Relaxed surfaces of Ho2Sn2O7 (Fd-3m)

Miller indices refer to the conventional cell with roughly a = 10.3 Å. A slab's termination, or an adsorbate's site, needn't be the most stable one. Unless it was free, the lattice is the bulk crystal's, which may come from another functional.

A (110) slab (12 Ho, 42 O and 12 Sn atoms), relaxed in r2SCAN+rVV10:
66
Lattice="7.3014 0 0 0 10.3257 0 0 0 26.292" pbc="T T F"
Sn 5.585 7.656 7.488
O 2.36 0.451 7.818
Ho 1.882 8.317 7.91
O 4.007 8.822 8.015
O 7.094 8.967 7.952
O 1.248 1.237 8.359
O 1.827 6.613 9.237
Sn 3.673 0.008 9.42
O 5.474 0.888 9.406
O 5.531 6.795 9.361
Sn 7.3 0.052 9.474
O 1.82 3.834 9.527
O 5.463 4.014 9.618
Ho 0.016 5.101 9.732
Ho 3.608 5.097 9.737
O 1.833 9.322 9.764
O 3.366 1.351 10.896
O 7.002 9.079 11.039
O 0.195 1.328 11.07
O 3.965 9.115 11.066
Ho 5.444 2.529 11.197
Sn 1.798 2.594 11.195
Sn 5.473 7.774 11.23
Ho 1.799 7.763 11.317
O 3.874 6.48 11.52
O 7.073 6.476 11.532
O 3.386 3.848 11.615
O 0.234 3.856 11.61
Ho 3.631 0.014 13.121
Ho 7.282 0.052 13.121
O 5.42 1.288 13.121
O 1.873 1.678 13.121
O 5.465 4.356 13.121
Sn 3.649 5.176 13.121
Sn 7.286 5.176 13.121
O 1.821 6.058 13.121
O 5.488 8.537 13.121
O 1.8 9.026 13.121
O 3.386 3.848 14.627
O 0.234 3.856 14.632
O 3.874 6.48 14.722
O 7.073 6.476 14.71
Ho 1.799 7.763 14.925
Ho 5.444 2.529 15.045
Sn 1.798 2.594 15.047
Sn 5.473 7.774 15.012
O 0.195 1.328 15.172
O 3.965 9.115 15.176
O 7.002 9.079 15.203
O 3.366 1.351 15.346
Ho 0.016 5.101 16.51
Ho 3.608 5.097 16.505
O 1.833 9.322 16.478
O 5.463 4.014 16.624
O 1.82 3.834 16.715
Sn 3.673 0.008 16.822
Sn 7.3 0.052 16.768
O 5.474 0.888 16.836
O 5.531 6.795 16.881
O 1.827 6.613 17.005
O 1.248 1.237 17.883
O 4.007 8.822 18.227
Ho 1.882 8.317 18.332
O 7.094 8.967 18.29
O 2.36 0.451 18.424
Sn 5.585 7.656 18.754

A (110) slab (20 Ho, 70 O and 20 Sn atoms), relaxed in r2SCAN+rVV10 with the first 34 atoms held:
110
Lattice="7.3014 0 0 0 10.3257 0 0 0 33.5934" pbc="T T F"
O 0.262 3.872 14.71
O 3.389 3.872 14.71
O 3.912 6.454 14.71
O 7.04 6.454 14.71
Sn 1.825 2.581 14.971
Ho 5.476 2.581 14.971
Ho 1.825 7.744 14.971
Sn 5.476 7.744 14.971
O 0.262 1.291 15.233
O 3.389 1.291 15.233
O 3.912 9.035 15.233
O 7.04 9.035 15.233
Sn 0 0 16.797
Sn 3.651 0 16.797
O 5.476 0.921 16.797
O 1.825 3.502 16.797
O 5.476 3.872 16.797
Ho 0 5.163 16.797
Ho 3.651 5.163 16.797
O 1.825 6.454 16.797
O 5.476 6.823 16.797
O 1.825 9.405 16.797
O 0.262 1.291 18.36
O 3.389 1.291 18.36
O 3.912 9.035 18.36
O 7.04 9.035 18.36
Sn 1.825 2.581 18.622
Ho 5.476 2.581 18.622
Ho 1.825 7.744 18.622
Sn 5.476 7.744 18.622
O 0.262 3.872 18.884
O 3.389 3.872 18.884
O 3.912 6.454 18.884
O 7.04 6.454 18.884
Sn 5.591 7.642 7.507
O 2.367 0.438 7.831
Ho 1.887 8.299 7.939
O 4.01 8.804 8.028
O 7.1 8.954 7.969
O 1.26 1.229 8.378
O 1.834 6.609 9.283
O 5.478 0.872 9.417
O 5.543 6.791 9.387
Sn 3.676 10.322 9.432
Sn 0.005 0.041 9.485
O 1.828 3.841 9.54
O 5.471 4.013 9.646
Ho 0.02 5.11 9.775
Ho 3.621 5.101 9.779
O 1.836 9.316 9.785
O 3.378 1.346 10.909
O 0.196 1.329 11.066
O 3.964 9.094 11.068
O 7.016 9.073 11.063
Ho 5.455 2.516 11.203
Sn 1.802 2.594 11.184
Sn 5.481 7.774 11.255
Ho 1.817 7.754 11.356
O 3.388 3.844 11.649
O 0.248 3.86 11.643
O 3.903 6.467 11.566
O 7.059 6.47 11.583
Ho 3.647 0.01 13.146
Ho 7.298 0.03 13.126
O 5.455 1.289 13.14
O 1.85 1.678 13.091
O 5.477 8.616 13.133
O 1.82 9.032 13.146
O 5.475 4.284 13.18
Sn 3.656 5.159 13.176
Sn 7.296 5.162 13.179
O 1.828 6.069 13.15
Ho 3.647 0.01 20.448
O 5.475 4.284 20.413
Sn 3.656 5.159 20.418
Sn 7.296 5.162 20.415
O 1.828 6.069 20.443
O 1.82 9.032 20.447
Ho 7.298 0.03 20.467
O 5.455 1.289 20.454
O 1.85 1.678 20.503
O 5.477 8.616 20.46
O 3.388 3.844 21.944
O 0.248 3.86 21.95
O 3.903 6.467 22.027
O 7.059 6.47 22.01
Ho 1.817 7.754 22.238
Sn 5.481 7.774 22.338
Ho 5.455 2.516 22.39
Sn 1.802 2.594 22.409
O 0.196 1.329 22.528
O 3.964 9.094 22.525
O 7.016 9.073 22.53
O 3.378 1.346 22.684
Ho 0.02 5.11 23.818
Ho 3.621 5.101 23.814
O 1.836 9.316 23.809
O 5.471 4.013 23.948
Sn 0.005 0.041 24.108
O 1.828 3.841 24.054
O 5.478 0.872 24.176
O 5.543 6.791 24.206
Sn 3.676 10.322 24.161
O 1.834 6.609 24.311
O 1.26 1.229 25.215
O 4.01 8.804 25.565
O 7.1 8.954 25.624
Ho 1.887 8.299 25.655
O 2.367 0.438 25.762
Sn 5.591 7.642 26.086
